Relaxed structures from a DFT study of Al on Zr's site next to interstitial H in HfZrO4 (Pc); polar orthorhombic phase, Hf and Zr in alternate (001) planes

They can include metastable forms, forms that only their symmetry keeps from distorting, and reference structures, such as a clean host or a free molecule. Many lattices were held, and may come from another functional. Learned potentials proposed many of the starting structures, and made any amorphous part.

A supercell with the defect (1 Al, 1 H, 16 Hf, 64 O and 15 Zr atoms), relaxed in r2SCAN:
97
Lattice="10.5309 0 -0.0159 -0.0154 5.0511 10.1562 5.2654 -10.1022 -0.008" pbc="T T T"
Hf 10.722 -8.979 0.022
Hf 5.482 -8.91 -0.008
Hf 8.087 -6.198 0.003
Hf 13.339 -6.239 -0.019
Hf 10.729 -3.87 -0.011
Hf 2.876 -1.172 0.073
O 6.876 -0.072 1.113
O 11.981 -5.225 1.248
O 9.418 0.17 1.245
O 6.708 -5.072 1.267
O 9.354 -4.862 1.268
O 4.097 -4.81 1.279
O 1.489 -0.14 1.278
O 4.192 0.09 1.36
H 6.502 -1.804 1.614
O 5.986 -7.881 1.789
O 11.229 -7.916 1.785
O 8.58 -7.211 1.792
O 13.855 -7.215 1.786
O 11.215 -2.874 1.799
O 8.55 -2.168 1.767
O 5.883 -2.516 1.872
O 3.314 -2.13 1.934
Zr 5.096 -6.228 2.54
Zr 10.39 -6.249 2.519
Zr 13.009 -3.857 2.536
Zr 10.377 -1.184 2.531
Zr 7.724 1.154 2.512
Zr 7.8 -3.853 2.599
Zr 2.497 1.194 2.558
Al 4.766 -1.192 2.805
O 6.33 -0.256 3.667
O 11.738 -5.257 3.805
O 6.472 -5.237 3.81
O 3.832 -4.881 3.821
O 9.113 -4.89 3.82
O 1.173 -0.189 3.835
O 3.788 0.112 3.833
O 9.069 0.161 3.806
O 9.768 -7.29 4.322
O 15.05 -7.259 4.335
O 9.756 -2.231 4.312
O 7.151 -7.924 4.366
O 7.168 -2.897 4.391
O 12.404 -2.876 4.37
O 4.501 -2.206 4.374
O 7.149 2.143 4.367
Hf 8.026 -1.187 5.048
Hf 5.412 1.112 5.017
Hf 13.313 -6.251 5.056
Hf 8.054 -6.248 5.078
Hf 5.41 -3.874 5.079
Hf 10.685 -3.891 5.065
Hf 2.748 -1.195 5.119
Hf 10.673 1.163 5.079
O 6.678 -5.244 6.336
O 11.932 -5.249 6.306
O 9.307 -4.873 6.343
O 14.564 -4.872 6.309
O 6.658 -0.2 6.29
O 11.922 -0.185 6.345
O 4.03 0.188 6.343
O 9.29 0.182 6.332
O 5.931 -2.901 6.901
O 11.196 -2.879 6.856
O 3.302 -2.161 6.912
O 8.565 -2.168 6.869
O 5.934 2.149 6.871
O 0.677 2.168 6.897
O 3.3 2.885 6.888
O 8.574 2.891 6.893
Zr 10.369 -6.253 7.597
Zr 15.658 -6.213 7.587
Zr 7.741 -3.874 7.624
Zr 12.974 -3.873 7.588
Zr 5.092 -1.19 7.609
Zr 10.346 -1.194 7.63
Zr 2.463 1.189 7.634
Zr 7.718 1.188 7.592
O 11.757 -5.242 8.832
O 6.505 -5.236 8.902
O 9.125 -4.851 8.933
O 14.414 -4.819 8.851
O 6.475 -0.175 8.88
O 11.745 -0.173 8.885
O 3.859 0.197 8.905
O 9.103 0.204 8.894
O 7.178 -2.828 9.424
O 12.419 -2.836 9.388
O 7.156 2.215 9.44
O 4.534 2.854 9.42
O 9.842 2.869 9.409
O 4.546 -2.17 9.453
O 9.796 -2.184 9.45
O 1.938 2.193 9.489
Hf 5.417 1.181 10.11
Hf 8.129 3.913 10.068

A supercell with the defect (1 Al, 1 H, 16 Hf, 64 O and 15 Zr atoms), relaxed in HSE06:
97
Lattice="10.5309 0 -0.0159 -0.0154 5.0511 10.1562 5.2654 -10.1022 -0.008" pbc="T T T"
Hf 10.722 -8.977 0.029
Hf 5.482 -8.904 0.002
Hf 8.091 -6.205 0.011
Hf 13.338 -6.245 -0.008
Hf 10.729 -3.863 -0.001
Hf 2.877 -1.175 0.084
O 6.892 -0.056 1.109
O 9.432 0.156 1.248
O 11.996 -5.212 1.255
O 6.724 -5.058 1.267
O 9.369 -4.876 1.275
O 4.111 -4.823 1.286
O 1.502 -0.125 1.281
O 4.199 0.083 1.361
H 6.511 -1.799 1.627
O 5.995 -7.863 1.778
O 11.239 -7.901 1.772
O 8.593 -7.227 1.782
O 13.865 -7.231 1.775
O 11.223 -2.858 1.789
O 8.554 -2.184 1.757
O 5.89 -2.508 1.87
O 3.318 -2.145 1.919
Zr 10.387 -6.255 2.53
Zr 13.005 -3.854 2.549
Zr 10.369 -1.187 2.542
Zr 7.718 1.157 2.522
Zr 5.09 -6.231 2.552
Zr 7.801 -3.855 2.608
Zr 2.49 1.2 2.569
Al 4.76 -1.19 2.805
O 6.313 -0.235 3.667
O 6.458 -5.223 3.809
O 11.722 -5.245 3.808
O 3.816 -4.893 3.822
O 9.099 -4.902 3.824
O 1.153 -0.175 3.837
O 3.767 0.106 3.837
O 9.049 0.146 3.807
O 9.759 -7.301 4.309
O 15.04 -7.27 4.322
O 9.748 -2.244 4.298
O 7.137 2.157 4.35
O 7.141 -7.91 4.352
O 7.162 -2.887 4.379
O 12.394 -2.864 4.356
O 4.491 -2.214 4.365
Hf 5.411 1.115 5.024
Hf 8.054 -6.253 5.09
Hf 13.312 -6.255 5.066
Hf 5.411 -3.865 5.085
Hf 10.685 -3.888 5.076
Hf 2.747 -1.2 5.13
Hf 8.03 -1.197 5.064
Hf 10.673 1.17 5.091
O 6.689 -5.233 6.342
O 11.945 -5.236 6.312
O 14.578 -4.881 6.313
O 6.672 -0.187 6.294
O 9.303 0.171 6.339
O 9.319 -4.885 6.352
O 11.936 -0.171 6.352
O 4.043 0.175 6.351
O 11.21 -2.862 6.844
O 5.946 -2.884 6.887
O 3.315 -2.177 6.9
O 8.581 -2.184 6.861
O 0.691 2.186 6.886
O 5.948 2.165 6.86
O 3.314 2.868 6.878
O 8.586 2.876 6.879
Zr 10.368 -6.259 7.607
Zr 15.657 -6.211 7.592
Zr 7.739 -3.873 7.634
Zr 12.972 -3.87 7.597
Zr 5.088 -1.194 7.617
Zr 10.346 -1.195 7.64
Zr 2.461 1.194 7.647
Zr 7.715 1.191 7.6
O 11.744 -5.231 8.832
O 6.488 -5.219 8.9
O 9.113 -4.863 8.936
O 14.401 -4.832 8.85
O 6.459 -0.163 8.878
O 11.731 -0.16 8.888
O 3.845 0.186 8.91
O 9.089 0.192 8.895
O 7.171 -2.817 9.409
O 12.413 -2.826 9.373
O 4.538 -2.18 9.438
O 9.79 -2.193 9.436
O 7.148 2.224 9.424
O 4.527 2.842 9.409
O 9.834 2.859 9.393
O 1.93 2.205 9.474
Hf 5.417 1.18 10.116
Hf 8.131 3.907 10.074

A supercell with the defect (1 Al, 1 H, 16 Hf, 64 O and 15 Zr atoms), relaxed in PBEsol:
97
Lattice="10.5309 0 -0.0159 -0.0154 5.0511 10.1562 5.2654 -10.1022 -0.008" pbc="T T T"
Hf 10.72 -8.979 0.02
Hf 8.088 -6.2 0.004
Hf 13.341 -6.239 -0.02
Hf 10.729 -3.873 -0.012
Hf 2.871 -1.171 0.067
O 6.864 -0.09 1.127
O 11.979 -5.227 1.256
O 6.706 -5.074 1.275
O 9.354 -4.864 1.275
O 4.095 -4.814 1.284
O 1.479 -0.144 1.284
O 9.41 0.173 1.25
O 4.178 0.096 1.361
H 6.51 -1.782 1.599
O 5.99 -7.879 1.786
O 11.232 -7.918 1.785
O 8.585 -7.215 1.792
O 13.858 -7.219 1.785
O 11.218 -2.873 1.797
O 8.556 -2.171 1.763
O 5.897 -2.523 1.865
O 3.315 -2.139 1.922
Zr 5.095 -6.227 2.539
Zr 10.387 -6.249 2.519
Zr 13.006 -3.861 2.535
Zr 10.375 -1.183 2.528
Zr 7.724 1.154 2.511
Zr 7.797 -3.851 2.598
Zr 2.492 1.191 2.554
Al 4.768 -1.194 2.8
O 6.342 -0.255 3.681
O 11.736 -5.258 3.809
O 6.471 -5.238 3.814
O 3.831 -4.88 3.824
O 9.112 -4.888 3.822
O 1.174 -0.191 3.837
O 3.788 0.12 3.84
O 9.072 0.165 3.807
O 9.773 -7.284 4.321
O 15.053 -7.255 4.331
O 9.756 -2.227 4.306
O 7.154 -7.927 4.359
O 7.168 -2.898 4.386
O 12.405 -2.878 4.364
O 4.5 -2.207 4.379
O 7.152 2.141 4.361
Hf 8.025 -1.183 5.046
Hf 5.414 1.116 5.02
Hf 13.315 -6.25 5.056
Hf 8.055 -6.248 5.076
Hf 5.412 -3.877 5.08
Hf 10.685 -3.89 5.063
Hf 2.749 -1.196 5.121
Hf 10.675 1.164 5.077
O 6.678 -5.243 6.344
O 11.931 -5.247 6.314
O 9.306 -4.872 6.349
O 14.563 -4.872 6.317
O 6.658 -0.197 6.303
O 9.289 0.182 6.338
O 11.92 -0.183 6.353
O 4.031 0.188 6.352
O 5.936 -2.897 6.9
O 11.2 -2.874 6.853
O 3.305 -2.163 6.915
O 8.569 -2.17 6.866
O 0.683 2.172 6.892
O 5.94 2.155 6.868
O 3.306 2.881 6.886
O 8.579 2.889 6.891
Zr 10.366 -6.25 7.596
Zr 15.656 -6.213 7.585
Zr 7.738 -3.874 7.621
Zr 12.969 -3.873 7.588
Zr 5.091 -1.187 7.609
Zr 10.341 -1.192 7.627
Zr 2.461 1.188 7.632
Zr 7.716 1.188 7.594
O 11.756 -5.241 8.837
O 6.503 -5.238 8.905
O 9.123 -4.851 8.932
O 14.414 -4.817 8.851
O 6.474 -0.176 8.885
O 11.744 -0.177 8.888
O 3.858 0.198 8.909
O 9.103 0.204 8.897
O 7.18 -2.832 9.42
O 12.421 -2.843 9.389
O 4.547 -2.167 9.448
O 9.796 -2.182 9.445
O 7.157 2.213 9.433
O 4.535 2.859 9.416
O 9.843 2.871 9.403
O 1.938 2.189 9.481
Hf 5.466 -3.859 10.146
Hf 5.418 1.182 10.112
Hf 8.13 3.913 10.064

A supercell with the defect (1 Al, 1 H, 16 Hf, 64 O and 15 Zr atoms), relaxed in RPBE:
97
Lattice="10.5309 0 -0.0159 -0.0154 5.0511 10.1562 5.2654 -10.1022 -0.008" pbc="T T T"
Hf 10.72 -8.979 0.012
Hf 8.086 -6.199 -0.006
Hf 2.873 -1.171 0.061
O 6.844 -0.106 1.127
O 11.964 -5.24 1.246
O 9.393 0.188 1.242
O 6.688 -5.091 1.268
O 4.08 -4.798 1.273
O 9.337 -4.849 1.264
O 1.464 -0.16 1.276
O 4.168 0.108 1.357
H 6.5 -1.811 1.604
O 5.976 -7.897 1.808
O 11.219 -7.93 1.806
O 8.569 -7.2 1.813
O 13.844 -7.204 1.807
O 11.206 -2.886 1.819
O 8.548 -2.16 1.785
O 5.886 -2.534 1.878
O 3.311 -2.122 1.948
Zr 5.095 -6.224 2.525
Zr 10.387 -6.244 2.508
Zr 13.007 -3.86 2.525
Zr 10.374 -1.178 2.517
Zr 7.723 1.149 2.498
Zr 2.495 1.185 2.543
Zr 7.795 -3.857 2.582
Al 4.78 -1.186 2.801
O 6.353 -0.273 3.668
O 6.484 -5.253 3.801
O 11.751 -5.271 3.796
O 3.847 -4.863 3.811
O 9.124 -4.872 3.808
O 1.189 -0.206 3.825
O 3.805 0.133 3.828
O 9.085 0.181 3.794
O 9.794 -7.262 4.341
O 15.073 -7.235 4.349
O 9.777 -2.202 4.33
O 7.185 -2.916 4.399
O 12.427 -2.898 4.387
O 4.522 -2.186 4.395
O 7.173 2.12 4.382
O 1.909 2.154 4.386
Hf 13.316 -6.249 5.045
Hf 8.021 -1.179 5.031
Hf 5.414 1.117 5.012
Hf 8.055 -6.246 5.065
Hf 5.412 -3.88 5.071
Hf 10.685 -3.89 5.055
Hf 2.75 -1.192 5.11
Hf 10.674 1.161 5.066
O 6.663 -5.255 6.332
O 11.916 -5.263 6.303
O 9.291 -4.859 6.337
O 14.547 -4.86 6.307
O 6.642 -0.213 6.292
O 11.904 -0.198 6.343
O 4.014 0.202 6.341
O 9.272 0.195 6.326
O 5.92 -2.914 6.923
O 11.184 -2.891 6.877
O 8.551 -2.155 6.887
O 3.289 -2.148 6.935
O 5.923 2.138 6.89
O 0.664 2.156 6.915
O 3.288 2.896 6.906
O 8.563 2.904 6.914
Zr 10.362 -6.248 7.584
Zr 15.654 -6.211 7.578
Zr 7.737 -3.878 7.612
Zr 12.97 -3.877 7.576
Zr 5.088 -1.186 7.598
Zr 10.339 -1.19 7.617
Zr 2.458 1.185 7.622
Zr 7.715 1.185 7.582
O 11.767 -5.257 8.826
O 14.424 -4.803 8.841
O 6.518 -5.257 8.895
O 9.134 -4.838 8.92
O 6.487 -0.194 8.872
O 11.754 -0.191 8.876
O 3.867 0.209 8.893
O 9.114 0.218 8.884
O 7.198 -2.854 9.441
O 12.438 -2.862 9.407
O 4.552 2.875 9.428
O 9.86 2.89 9.425
O 9.813 -2.165 9.465
O 4.566 -2.148 9.469
O 1.956 2.17 9.503
O 7.175 2.192 9.454
Hf 5.465 -3.862 10.137
Hf 13.324 -1.187 10.128
Hf 5.417 1.179 10.099
Hf 10.713 1.178 10.135
Hf 8.124 3.916 10.059
